Relaxed structures from a DFT study of P on Si's site at the Si core of the basal 90° Shockley partial in SiC (P63mc)

They can include metastable forms and reference structures, such as a clean host or a free molecule. Learned potentials proposed many of the starting structures, and made any amorphous part.

The defect in the dipole's cell (C448PSi447, charge +1), relaxed in r2SCAN:
896
Lattice="19.5527 -20.1928 -1.5565 17.7566 20.1928 1.5522 0 0 12.3107" pbc="T T T"
Si 8.974 -2.387 -0.185
C 8.889 -5.505 -0.063
C 17.58 -17.964 -0.015
Si 19.374 -17.34 -0.01
C 19.455 -15.449 -0.011
Si 15.942 -14.793 -0.011
Si 21.245 -14.823 -0.012
C 15.97 -12.905 -0.012
C 21.284 -12.921 -0.013
Si 14.207 -12.274 -0.012
Si 19.513 -12.287 -0.012
Si 24.853 -12.31 -0.02
C 14.204 -10.403 -0.013
C 19.52 -10.396 -0.012
C 24.865 -10.398 -0.014
Si 12.429 -9.79 -0.014
Si 17.742 -9.765 -0.012
Si 23.084 -9.756 -0.012
Si 28.433 -9.762 -0.016
C 12.411 -7.918 -0.019
C 17.72 -7.873 -0.011
C 23.075 -7.844 -0.009
C 28.442 -7.83 -0.009
Si 8.883 -7.354 -0.035
Si 14.17 -7.282 -0.012
Si 19.489 -7.241 -0.009
Si 24.857 -7.2 -0.008
Si 30.234 -7.208 -0.017
C 14.129 -5.406 -0.009
C 19.435 -5.351 -0.008
C 24.828 -5.286 -0.003
C 30.259 -5.286 -0.022
Si 10.644 -4.887 -0.019
Si 5.409 -4.813 -0.022
Si 15.873 -4.748 -0.006
Si 21.199 -4.707 -0.008
Si 32.079 -4.688 -0.012
Si 26.615 -4.622 0.032
C 10.652 -3.056 -0.009
C 5.49 -2.926 -0.019
C 15.773 -2.857 0.001
C 21.085 -2.811 -0.01
C 32.155 -2.772 -0.018
Si 13.988 -2.254 0.003
Si 3.79 -2.238 0.01
Si 19.264 -2.198 -0.005
Si 24.637 -2.12 0.014
Si 30.365 -2.12 -0.039
C 13.784 -0.366 0.027
C 19.057 -0.313 -0.002
C 36.012 -0.303 -0.006
C 26.562 -2.683 0.093
C 4.054 -0.346 0.071
Si 5.933 0.243 0.122
Si 11.991 0.229 0.071
Si 27.163 0.538 0.38
Si 9.406 0.204 1.201
C 8.071 -3.029 1.362
Si 25.074 0.533 1.408
C 8.968 2.096 1.413
C 20.231 -17.98 1.532
C 22.12 -15.466 1.529
C 16.807 -15.432 1.526
Si 23.921 -14.851 1.521
Si 18.587 -14.806 1.526
C 13.327 -12.884 1.527
C 18.623 -12.912 1.526
C 23.954 -12.938 1.521
Si 16.858 -12.28 1.526
Si 22.179 -12.295 1.525
C 11.549 -10.413 1.525
C 16.86 -10.398 1.526
C 22.191 -10.394 1.527
C 27.54 -10.407 1.523
Si 9.772 -9.808 1.524
Si 15.084 -9.776 1.526
Si 20.408 -9.762 1.528
Si 25.76 -9.755 1.525
C 9.764 -7.944 1.511
C 15.062 -7.894 1.525
C 20.391 -7.862 1.529
C 25.762 -7.831 1.53
Si 11.529 -7.325 1.525
Si 16.823 -7.256 1.528
Si 22.166 -7.226 1.53
Si 27.548 -7.189 1.535
C 6.256 -5.457 1.515
C 11.508 -5.465 1.529
C 16.772 -5.371 1.532
C 22.118 -5.331 1.532
C 27.556 -5.266 1.547
Si 8.029 -4.877 1.457
Si 13.241 -4.787 1.529
Si 18.525 -4.726 1.532
Si 23.89 -4.678 1.535
Si 29.382 -4.658 1.532
C 2.888 -2.871 1.541
C 13.167 -2.896 1.541
C 18.412 -2.833 1.535
C 23.775 -2.782 1.537
C 29.453 -2.753 1.528
Si 6.373 -2.359 1.526
Si 11.396 -2.311 1.526
Si 16.609 -2.216 1.541
Si 21.936 -2.176 1.534
Si 33.116 -2.174 1.527
C 21.696 -0.293 1.53
C 33.352 -0.279 1.495
Si 19.893 0.328 1.54
Si 35.164 0.339 1.522
Si 29.911 0.404 1.523
C 14.382 2.178 1.55
C 19.726 2.22 1.542
Si 5.184 2.797 1.544
Si 10.753 2.758 1.515
Si 16.153 2.822 1.546
Si 21.468 2.865 1.541
Si 31.862 2.898 1.545
C 5.249 4.698 1.535
C 10.688 4.661 1.53
C 16.068 4.713 1.542
C 21.397 4.749 1.546
C 31.922 4.779 1.542
Si 7.057 5.308 1.508
Si 12.47 5.316 1.539
Si 17.837 5.356 1.543
Si 28.426 5.454 1.547
C 7.078 7.231 1.526
C 12.444 7.228 1.54
C 17.798 7.251 1.543
C 23.119 7.281 1.548
C 28.428 7.316 1.54
Si 10.655 7.854 1.537
Si 16.013 7.87 1.543
Si 21.341 7.887 1.545
Si 26.651 7.915 1.548
C 10.658 9.774 1.541
C 16.007 9.766 1.544
C 21.329 9.765 1.542
C 26.644 9.774 1.538
Si 14.229 10.403 1.543
Si 19.558 10.396 1.543
Si 24.867 10.382 1.54
C 24.866 12.249 1.535
C 14.251 12.312 1.546
C 19.572 12.287 1.544
Si 16.041 12.93 1.546
Si 21.348 12.898 1.542
C 16.095 14.826 1.548
C 21.389 14.78 1.543
Si 17.893 15.449 1.549
Si 27.656 -2.096 1.609
C 11.155 -0.421 1.592
C 1.344 -0.317 1.551
C 16.392 -0.331 1.558
Si 3.154 0.303 1.567
Si 14.57 0.285 1.583
C 3.354 2.194 1.55
C 30.085 2.287 1.555
C 24.911 2.384 1.553
Si 26.658 2.992 1.608
C 26.666 4.844 1.574
Si 23.146 5.404 1.552
C 18.004 17.347 1.554
Si 16.258 17.994 1.552
C 28.153 -0.239 1.738
C 6.745 -0.523 1.758
C 8.277 -0.527 2.471
Si 8.808 -2.358 2.905
Si 8.882 -7.34 3.045
C 8.878 -5.481 3.02
Si 10.617 -4.832 3.049
Si 24.68 -2.122 3.046
C 24.414 -0.238 3.004
C 30.82 -0.25 2.999
Si 32.564 0.364 3.049
Si 7.943 2.719 2.971
C 7.955 4.643 3.026
C 17.575 -17.964 3.064
Si 19.369 -17.34 3.068
C 19.453 -15.448 3.066
Si 15.952 -14.779 3.066
Si 21.243 -14.822 3.065
C 15.977 -12.897 3.066
C 21.282 -12.92 3.064
Si 14.21 -12.275 3.067
Si 19.512 -12.287 3.066
Si 24.855 -12.312 3.058
C 14.206 -10.405 3.066
C 19.52 -10.396 3.067
C 24.867 -10.398 3.064
Si 12.432 -9.795 3.064
Si 17.742 -9.766 3.066
Si 23.084 -9.757 3.066
Si 28.433 -9.761 3.064
C 12.417 -7.928 3.059
C 17.719 -7.874 3.068
C 23.076 -7.845 3.068
C 28.441 -7.829 3.074
Si 14.172 -7.284 3.063
Si 19.488 -7.242 3.068
Si 24.858 -7.201 3.069
Si 30.234 -7.207 3.075
C 14.132 -5.407 3.064
C 19.434 -5.352 3.071
C 24.831 -5.289 3.07
C 30.261 -5.286 3.083
Si 5.409 -4.819 3.065
Si 15.873 -4.746 3.071
Si 21.198 -4.709 3.071
Si 32.088 -4.698 3.074
Si 26.62 -4.623 3.077
C 5.495 -2.941 3.072
C 10.575 -2.937 3.056
C 15.77 -2.853 3.078
C 21.08 -2.816 3.071
C 32.181 -2.801 3.077
C 26.572 -2.687 3.08
Si 3.785 -2.248 3.08
Si 13.979 -2.248 3.085
Si 19.261 -2.199 3.074
Si 30.413 -2.115 3.067
C 13.699 -0.366 3.14
C 3.972 -0.35 3.11
C 19.047 -0.315 3.073
C 35.996 -0.301 3.073
Si 5.766 0.24 3.146
Si 0.504 0.322 3.092
Si 17.246 0.311 3.086
Si 22.552 0.36 3.051
C 6.068 2.131 3.067
C 11.662 2.12 3.086
C 17.071 2.205 3.082
C 22.355 2.246 3.082
C 32.712 2.255 3.074
Si 2.49 2.831 3.092
Si 13.453 2.783 3.09
Si 18.824 2.844 3.079
Si 24.069 2.93 3.103
Si 34.489 2.873 3.076
Si 29.276 3 3.094
C 13.377 4.682 3.08
C 18.741 4.73 3.081
C 24.032 4.799 3.102
C 29.302 4.848 3.081
Si 9.759 5.279 3.065
Si 15.157 5.336 3.082
Si 20.5 5.374 3.083
Si 25.782 5.445 3.109
Si 31.072 5.438 3.082
C 9.758 7.209 3.075
C 15.122 7.24 3.082
C 20.464 7.262 3.083
C 25.771 7.309 3.091
Si 7.978 7.863 3.069
Si 13.333 7.861 3.081
Si 18.683 7.878 3.082
Si 23.993 7.904 3.086
Si 29.311 7.919 3.081
C 13.332 9.769 3.082
C 18.672 9.766 3.082
C 23.984 9.769 3.08
Si 11.553 10.419 3.081
Si 16.899 10.399 3.082
Si 22.211 10.39 3.081
C 11.568 12.346 3.085
C 16.918 12.299 3.084
C 22.217 12.27 3.08
Si 18.7 12.918 3.084
Si 23.99 12.868 3.073
Si 13.366 12.951 3.083
C 18.753 14.808 3.086
C 13.41 14.855 3.083
Si 20.54 15.427 3.084
Si 15.222 15.467 3.086
C 15.325 17.368 3.087
Si 18.912 17.979 3.094
Si 11.82 0.22 3.187
C 27.528 2.375 3.151
Si 27.874 0.564 3.449
Si 8.34 0.214 4.293
C 8.057 -3.007 4.495
Si 29.97 0.539 4.467
C 8.796 2.082 4.502
C 20.23 -17.978 4.606
Si 22.039 -17.359 4.61
C 22.119 -15.464 4.603
C 16.805 -15.434 4.605
Si 18.587 -14.808 4.606
Si 23.92 -14.849 4.596
C 13.323 -12.89 4.606
C 18.623 -12.913 4.605
C 23.953 -12.938 4.597
Si 16.858 -12.279 4.606
Si 22.179 -12.295 4.602
C 11.55 -10.412 4.603
C 16.859 -10.397 4.606
C 22.191 -10.394 4.604
C 27.539 -10.409 4.6
Si 9.773 -9.809 4.598
Si 15.084 -9.774 4.604
Si 20.409 -9.76 4.605
Si 25.76 -9.754 4.603
C 9.765 -7.947 4.584
C 15.062 -7.891 4.604
C 20.393 -7.86 4.607
C 25.76 -7.829 4.608
Si 11.528 -7.323 4.589
Si 16.823 -7.256 4.606
Si 22.169 -7.223 4.607
Si 27.543 -7.18 4.613
C 6.257 -5.463 4.597
C 11.507 -5.459 4.582
C 16.771 -5.371 4.609
C 22.125 -5.325 4.609
C 27.534 -5.242 4.626
Si 8.021 -4.868 4.556
Si 13.247 -4.798 4.603
Si 18.525 -4.726 4.61
Si 23.902 -4.67 4.607
Si 29.338 -4.607 4.608
C 2.89 -2.865 4.621
C 13.181 -2.918 4.613
C 18.411 -2.834 4.613
C 23.81 -2.766 4.6
C 29.337 -2.628 4.604
Si 11.415 -2.364 4.626
Si 6.377 -2.299 4.608
Si 16.61 -2.217 4.617
Si 21.947 -2.174 4.604
Si 33.128 -2.176 4.607
C 1.356 -0.317 4.641
C 16.406 -0.331 4.624
C 21.695 -0.293 4.581
C 33.357 -0.282 4.605
Si 14.595 0.287 4.64
Si 19.89 0.328 4.602
Si 35.159 0.339 4.616
Si 25.118 0.387 4.603
C 3.367 2.189 4.634
C 14.398 2.181 4.623
C 19.721 2.22 4.617
C 24.96 2.283 4.635
C 30.145 2.387 4.618
Si 10.683 2.685 4.598
Si 5.203 2.782 4.627
Si 16.161 2.825 4.621
Si 21.461 2.865 4.619
Si 31.895 2.939 4.615
C 10.655 4.62 4.61
C 5.256 4.688 4.615
C 16.072 4.715 4.62
C 21.394 4.75 4.622
C 31.942 4.808 4.617
Si 7.064 5.294 4.587
Si 12.452 5.296 4.616
Si 17.84 5.357 4.62
Si 23.14 5.416 4.628
Si 28.426 5.449 4.63
C 7.08 7.223 4.604
C 12.436 7.217 4.618
C 17.8 7.252 4.621
C 23.116 7.289 4.625
C 28.427 7.314 4.622
Si 10.653 7.855 4.614
Si 16.014 7.871 4.62
Si 21.339 7.89 4.622
Si 26.651 7.914 4.627
C 10.658 9.775 4.618
C 16.007 9.767 4.621
C 21.328 9.767 4.62
C 26.644 9.772 4.616
Si 14.23 10.405 4.62
Si 19.557 10.396 4.621
Si 24.868 10.384 4.617
C 14.25 12.314 4.622
C 19.571 12.287 4.622
C 24.867 12.254 4.612
Si 16.041 12.93 4.623
Si 21.347 12.897 4.62
C 16.094 14.827 4.624
C 21.388 14.779 4.621
Si 17.892 15.451 4.626
C 18.002 17.35 4.631
Si 16.253 17.994 4.629
Si 27.381 -2.067 4.675
C 6.593 -0.403 4.687
Si 3.18 0.298 4.667
Si 26.667 2.972 4.677
C 26.665 4.831 4.651
C 11.025 -0.534 4.836
C 26.898 -0.234 4.808
C 9.483 -0.555 5.512
Si 8.974 -2.387 5.97
C 17.579 -17.965 6.14
Si 19.374 -17.341 6.145
C 19.455 -15.449 6.145
Si 15.943 -14.792 6.142
Si 21.245 -14.823 6.144
C 15.971 -12.905 6.143
C 21.284 -12.921 6.142
Si 14.207 -12.273 6.143
Si 19.513 -12.287 6.143
Si 24.853 -12.31 6.135
C 14.204 -10.403 6.143
C 19.52 -10.395 6.144
C 24.865 -10.397 6.141
Si 12.429 -9.79 6.141
Si 17.743 -9.765 6.144
Si 23.084 -9.756 6.143
Si 28.433 -9.762 6.139
C 12.411 -7.918 6.136
C 17.72 -7.873 6.145
C 23.076 -7.844 6.146
C 28.442 -7.83 6.147
Si 8.883 -7.353 6.12
Si 14.17 -7.282 6.143
Si 19.489 -7.241 6.146
Si 24.857 -7.199 6.147
Si 30.234 -7.207 6.138
C 8.889 -5.505 6.092
C 14.129 -5.406 6.146
C 19.436 -5.351 6.148
C 30.259 -5.285 6.135
Si 10.644 -4.887 6.136
Si 5.409 -4.813 6.134
Si 15.873 -4.748 6.149
Si 21.2 -4.707 6.147
Si 32.081 -4.691 6.142
C 10.652 -3.056 6.146
C 5.49 -2.926 6.136
C 21.085 -2.811 6.145
C 32.162 -2.783 6.137
Si 30.376 -2.113 6.124
C 24.235 -0.261 6.106
C 30.643 -0.219 6.085
Si 22.488 0.351 6.13
Si 32.499 0.374 6.122
C 11.689 2.122 6.142
Si 7.954 2.723 6.09
C 7.958 4.646 6.125
Si 9.76 5.283 6.144
Si 7.978 7.863 6.146
C 24.829 -5.285 6.153
Si 26.617 -4.621 6.187
C 15.773 -2.857 6.156
Si 13.988 -2.254 6.158
Si 3.79 -2.238 6.165
Si 19.264 -2.198 6.15
Si 24.639 -2.117 6.169
C 13.785 -0.366 6.182
C 4.054 -0.346 6.226
C 19.056 -0.313 6.153
C 36.004 -0.303 6.151
Si 11.991 0.229 6.226
Si 0.499 0.323 6.168
Si 17.24 0.311 6.166
C 6.099 2.14 6.183
C 17.068 2.204 6.163
C 22.348 2.245 6.154
C 27.52 2.35 6.23
C 32.701 2.257 6.153
Si 13.465 2.795 6.153
Si 18.824 2.841 6.159
Si 24.065 2.934 6.156
Si 34.486 2.871 6.156
Si 29.27 2.951 6.167
C 13.382 4.689 6.155
C 18.741 4.729 6.16
C 24.029 4.801 6.161
C 29.296 4.818 6.167
Si 15.16 5.339 6.157
Si 20.5 5.373 6.161
Si 25.782 5.441 6.182
Si 31.066 5.428 6.157
C 9.759 7.212 6.152
C 15.124 7.241 6.158
C 20.463 7.261 6.161
C 25.771 7.306 6.169
Si 13.334 7.86 6.156
Si 18.683 7.878 6.16
Si 23.993 7.903 6.164
Si 29.311 7.92 6.159
C 13.334 9.767 6.158
C 18.672 9.765 6.16
C 23.984 9.768 6.157
Si 11.555 10.414 6.158
Si 16.898 10.399 6.16
Si 22.211 10.39 6.159
C 11.574 12.334 6.162
C 16.918 12.299 6.162
C 22.217 12.269 6.158
Si 13.369 12.948 6.163
Si 18.7 12.918 6.161
Si 23.991 12.865 6.153
C 13.416 14.849 6.166
C 18.753 14.81 6.164
Si 20.54 15.43 6.163
Si 15.225 15.465 6.165
C 15.333 17.365 6.168
Si 18.913 17.98 6.174
C 26.566 -2.681 6.25
Si 5.933 0.243 6.277
Si 27.17 0.536 6.534
Si 9.406 0.204 7.356
C 8.072 -3.028 7.517
Si 8.029 -4.877 7.612
Si 25.075 0.532 7.561
C 8.968 2.096 7.568
C 20.232 -17.979 7.687
C 22.12 -15.465 7.684
C 16.807 -15.432 7.682
Si 23.921 -14.85 7.677
Si 18.588 -14.806 7.682
C 13.326 -12.886 7.683
C 18.623 -12.912 7.682
C 23.954 -12.938 7.676
Si 16.857 -12.281 7.681
Si 22.179 -12.295 7.68
C 11.549 -10.413 7.681
C 16.859 -10.399 7.682
C 22.191 -10.394 7.682
C 27.54 -10.407 7.678
Si 9.772 -9.808 7.679
Si 15.084 -9.776 7.682
Si 20.409 -9.761 7.683
Si 25.76 -9.755 7.68
C 9.765 -7.944 7.666
C 15.062 -7.894 7.681
C 20.391 -7.862 7.685
C 25.762 -7.831 7.685
Si 11.529 -7.325 7.681
Si 16.823 -7.256 7.684
Si 22.166 -7.226 7.685
Si 27.548 -7.19 7.69
C 6.256 -5.457 7.671
C 11.508 -5.465 7.684
C 16.772 -5.371 7.687
C 22.118 -5.331 7.687
C 27.557 -5.266 7.703
Si 13.241 -4.787 7.684
Si 18.525 -4.726 7.687
Si 23.89 -4.678 7.689
Si 29.383 -4.659 7.688
C 2.888 -2.871 7.696
C 13.167 -2.897 7.697
C 18.412 -2.833 7.69
C 23.775 -2.782 7.692
C 29.455 -2.752 7.69
Si 6.373 -2.358 7.681
Si 11.396 -2.311 7.681
Si 16.608 -2.216 7.697
Si 21.935 -2.176 7.689
Si 33.115 -2.175 7.679
C 11.155 -0.421 7.747
C 1.343 -0.317 7.705
C 16.392 -0.331 7.714
C 21.694 -0.293 7.687
C 33.344 -0.28 7.661
Si 3.153 0.303 7.722
Si 14.569 0.285 7.738
Si 19.892 0.328 7.696
Si 35.161 0.338 7.681
Si 29.923 0.411 7.669
C 3.353 2.194 7.706
C 14.382 2.178 7.705
C 19.726 2.22 7.698
C 30.089 2.292 7.707
C 24.916 2.383 7.71
Si 5.184 2.797 7.699
Si 10.753 2.758 7.67
Si 16.153 2.822 7.701
Si 21.467 2.865 7.696
Si 31.867 2.901 7.692
C 5.249 4.698 7.69
C 10.688 4.661 7.686
C 16.068 4.713 7.698
C 21.397 4.749 7.701
C 26.669 4.84 7.734
C 31.923 4.78 7.697
Si 7.057 5.308 7.663
Si 12.47 5.316 7.694
Si 17.837 5.356 7.698
Si 23.145 5.404 7.707
Si 28.427 5.457 7.701
C 7.078 7.231 7.682
C 12.444 7.228 7.696
C 17.798 7.251 7.698
C 23.119 7.281 7.703
C 28.428 7.317 7.699
Si 10.655 7.854 7.693
Si 16.013 7.87 7.698
Si 21.341 7.887 7.7
Si 26.651 7.915 7.704
C 10.658 9.774 7.697
C 16.007 9.766 7.699
C 21.329 9.765 7.698
C 26.644 9.774 7.694
Si 14.229 10.403 7.699
Si 19.558 10.396 7.699
Si 24.867 10.383 7.695
C 24.866 12.249 7.69
C 14.251 12.311 7.702
C 19.572 12.287 7.699
Si 16.041 12.93 7.702
Si 21.348 12.898 7.697
C 16.095 14.826 7.704
C 21.389 14.78 7.698
Si 17.892 15.45 7.704
C 18.002 17.347 7.711
Si 16.256 17.994 7.707
Si 27.657 -2.102 7.767
Si 26.663 2.988 7.755
C 6.745 -0.523 7.913
C 28.166 -0.236 7.918
C 8.277 -0.527 8.626
Si 8.808 -2.358 9.06
Si 7.943 2.719 9.126
C 17.577 -17.963 9.22
Si 19.372 -17.339 9.224
C 19.453 -15.447 9.222
Si 15.951 -14.784 9.222
Si 21.244 -14.821 9.221
C 15.974 -12.901 9.222
C 21.282 -12.92 9.219
Si 14.208 -12.276 9.223
Si 19.512 -12.286 9.221
Si 24.856 -12.312 9.213
C 14.206 -10.406 9.222
C 19.52 -10.396 9.222
C 24.867 -10.399 9.219
Si 12.432 -9.795 9.219
Si 17.742 -9.766 9.222
Si 23.084 -9.757 9.221
Si 28.433 -9.761 9.22
C 12.418 -7.928 9.214
C 17.719 -7.875 9.223
C 23.076 -7.845 9.223
C 28.442 -7.829 9.229
Si 8.882 -7.34 9.2
Si 14.173 -7.283 9.218
Si 19.488 -7.242 9.224
Si 24.857 -7.201 9.224
Si 30.234 -7.208 9.23
C 8.878 -5.481 9.175
C 14.132 -5.407 9.219
C 19.434 -5.352 9.226
C 24.831 -5.289 9.225
C 30.261 -5.286 9.239
Si 5.41 -4.818 9.22
Si 10.617 -4.832 9.204
Si 15.873 -4.746 9.226
Si 21.197 -4.709 9.226
Si 32.085 -4.695 9.228
Si 26.618 -4.625 9.232
C 5.496 -2.941 9.228
C 10.575 -2.937 9.211
C 15.77 -2.853 9.233
C 21.079 -2.816 9.227
C 32.173 -2.787 9.233
C 26.57 -2.688 9.237
Si 3.786 -2.248 9.235
Si 13.979 -2.248 9.241
Si 19.261 -2.2 9.23
Si 24.677 -2.123 9.201
Si 30.4 -2.124 9.234
C 19.046 -0.315 9.229
C 36 -0.301 9.229
C 24.415 -0.239 9.16
C 30.797 -0.207 9.224
Si 0.507 0.322 9.248
Si 17.245 0.311 9.241
Si 22.551 0.36 9.206
Si 32.579 0.375 9.216
C 6.069 2.131 9.222
C 11.662 2.12 9.241
C 17.071 2.205 9.237
C 22.356 2.246 9.237
C 32.714 2.259 9.229
Si 2.49 2.831 9.247
Si 13.453 2.783 9.245
Si 18.824 2.844 9.235
Si 34.495 2.876 9.23
Si 29.279 3.004 9.228
C 7.955 4.643 9.181
C 13.377 4.682 9.236
C 18.741 4.73 9.236
C 29.304 4.843 9.242
Si 9.759 5.279 9.22
Si 15.157 5.336 9.238
Si 20.499 5.374 9.238
Si 31.074 5.438 9.234
C 9.758 7.209 9.23
C 15.122 7.24 9.237
C 20.463 7.262 9.238
C 25.77 7.308 9.246
Si 7.978 7.863 9.224
Si 13.333 7.861 9.237
Si 18.683 7.879 9.237
Si 23.993 7.904 9.241
Si 29.311 7.919 9.237
C 13.332 9.769 9.238
C 18.672 9.766 9.237
C 23.984 9.769 9.235
Si 11.553 10.419 9.236
Si 16.899 10.399 9.238
Si 22.211 10.39 9.236
C 11.568 12.346 9.24
C 16.918 12.299 9.24
C 22.217 12.27 9.235
Si 18.7 12.918 9.239
Si 23.99 12.868 9.229
Si 13.366 12.951 9.24
C 18.753 14.808 9.242
C 13.41 14.856 9.241
Si 20.54 15.427 9.24
Si 15.222 15.467 9.242
C 15.324 17.368 9.244
Si 18.912 17.979 9.249
C 13.699 -0.366 9.295
C 3.972 -0.35 9.265
Si 5.767 0.24 9.301
Si 11.82 0.22 9.342
C 27.541 2.364 9.316
Si 24.069 2.93 9.257
C 24.031 4.799 9.257
Si 25.78 5.445 9.263
Si 27.847 0.562 9.596
Si 8.34 0.214 10.448
P 29.958 0.549 10.624
C 9.766 -7.947 10.739
Si 11.528 -7.323 10.744
C 11.507 -5.459 10.737
Si 8.021 -4.868 10.711
C 8.057 -3.007 10.651
C 21.694 -0.294 10.736
C 8.796 2.082 10.658
Si 7.065 5.295 10.743
C 20.231 -17.978 10.762
Si 22.04 -17.358 10.765
C 22.119 -15.464 10.758
C 16.804 -15.434 10.76
Si 18.587 -14.807 10.761
Si 23.921 -14.849 10.752
C 13.322 -12.893 10.761
C 18.623 -12.913 10.76
C 23.953 -12.937 10.752
Si 16.857 -12.281 10.762
Si 22.179 -12.295 10.757
C 11.55 -10.413 10.758
C 16.859 -10.399 10.761
C 22.191 -10.394 10.76
C 27.539 -10.409 10.755
Si 9.773 -9.809 10.754
Si 15.084 -9.774 10.76
Si 20.409 -9.761 10.761
Si 25.76 -9.755 10.758
C 15.062 -7.892 10.759
C 20.392 -7.86 10.762
C 25.76 -7.83 10.763
Si 16.823 -7.256 10.762
Si 22.169 -7.224 10.763
Si 27.542 -7.182 10.769
C 6.257 -5.463 10.752
C 16.771 -5.371 10.764
C 22.124 -5.326 10.764
C 27.532 -5.244 10.781
Si 13.247 -4.798 10.759
Si 18.524 -4.726 10.765
Si 23.901 -4.671 10.763
Si 29.335 -4.615 10.764
C 2.89 -2.865 10.776
C 13.181 -2.918 10.768
C 18.41 -2.834 10.769
C 23.808 -2.767 10.755
C 29.33 -2.632 10.758
Si 11.415 -2.364 10.781
Si 6.377 -2.299 10.764
Si 16.61 -2.217 10.772
Si 21.946 -2.174 10.759
Si 33.13 -2.172 10.764
Si 27.376 -2.074 10.831
C 6.593 -0.403 10.843
C 1.359 -0.317 10.795
C 16.405 -0.331 10.779
C 33.365 -0.278 10.761
Si 3.182 0.298 10.822
Si 14.595 0.287 10.796
Si 19.89 0.328 10.758
Si 35.17 0.34 10.772
Si 25.119 0.388 10.757
C 3.368 2.189 10.789
C 14.398 2.181 10.778
C 19.721 2.22 10.772
C 24.962 2.284 10.788
C 30.142 2.336 10.765
Si 10.683 2.685 10.754
Si 5.204 2.782 10.783
Si 16.161 2.825 10.776
Si 21.461 2.865 10.773
Si 31.91 2.933 10.77
Si 26.666 2.976 10.84
C 10.655 4.62 10.765
C 5.256 4.688 10.77
C 16.072 4.715 10.775
C 21.394 4.75 10.777
C 26.664 4.831 10.805
C 31.933 4.797 10.773
Si 12.452 5.296 10.771
Si 17.84 5.357 10.776
Si 23.139 5.417 10.783
Si 28.424 5.448 10.786
C 7.08 7.223 10.759
C 12.436 7.217 10.773
C 17.8 7.252 10.776
C 23.115 7.289 10.78
C 28.427 7.312 10.778
Si 10.653 7.854 10.77
Si 16.014 7.871 10.775
Si 21.338 7.891 10.777
Si 26.651 7.914 10.782
C 10.658 9.775 10.774
C 16.007 9.767 10.776
C 21.327 9.767 10.775
C 26.644 9.772 10.771
Si 14.23 10.405 10.776
Si 19.557 10.397 10.776
Si 24.868 10.384 10.773
C 14.25 12.315 10.778
C 19.571 12.287 10.777
C 24.867 12.254 10.767
Si 16.041 12.931 10.778
Si 21.347 12.898 10.775
C 16.094 14.827 10.78
C 21.388 14.779 10.776
Si 17.893 15.451 10.781
C 18.002 17.35 10.787
Si 16.254 17.995 10.784
C 11.024 -0.534 10.991
C 26.916 -0.23 10.958
C 9.482 -0.555 11.668
C 30.619 -0.192 12.182
Si 7.954 2.723 12.245
C 24.239 -0.263 12.258
Si 0.503 0.323 12.322
Si 17.24 0.311 12.322
Si 22.489 0.35 12.284
Si 32.516 0.384 12.272
C 6.099 2.14 12.338
C 11.689 2.122 12.297
C 17.068 2.204 12.318
C 22.347 2.245 12.307
C 32.701 2.26 12.309
Si 13.465 2.795 12.308
Si 18.824 2.841 12.315
Si 24.063 2.935 12.312
Si 29.258 2.942 12.342
Si 34.491 2.873 12.313
C 7.958 4.646 12.281
C 13.382 4.689 12.311
C 18.741 4.729 12.315
C 24.029 4.801 12.315
C 29.298 4.807 12.315
Si 9.76 5.283 12.3
Si 15.16 5.339 12.312
Si 20.5 5.373 12.317
Si 25.78 5.443 12.338
Si 31.065 5.425 12.316
C 9.759 7.212 12.307
C 15.124 7.241 12.313
C 20.463 7.261 12.316
C 25.77 7.307 12.322
Si 7.978 7.863 12.302
Si 13.334 7.86 12.311
Si 18.683 7.878 12.316
Si 23.993 7.903 12.319
Si 29.311 7.92 12.314
C 13.334 9.767 12.313
C 18.672 9.765 12.315
C 23.984 9.768 12.313
Si 11.556 10.414 12.314
Si 16.898 10.399 12.315
Si 22.211 10.39 12.314
C 11.574 12.335 12.318
C 16.918 12.299 12.317
C 22.217 12.269 12.313
Si 13.369 12.95 12.319
Si 18.7 12.918 12.317
Si 23.991 12.865 12.308
C 18.753 14.81 12.319
C 13.415 14.855 12.321
Si 20.54 15.43 12.318
Si 15.226 15.466 12.321
C 15.332 17.367 12.324
Si 18.914 17.98 12.329
C 27.514 2.351 12.386
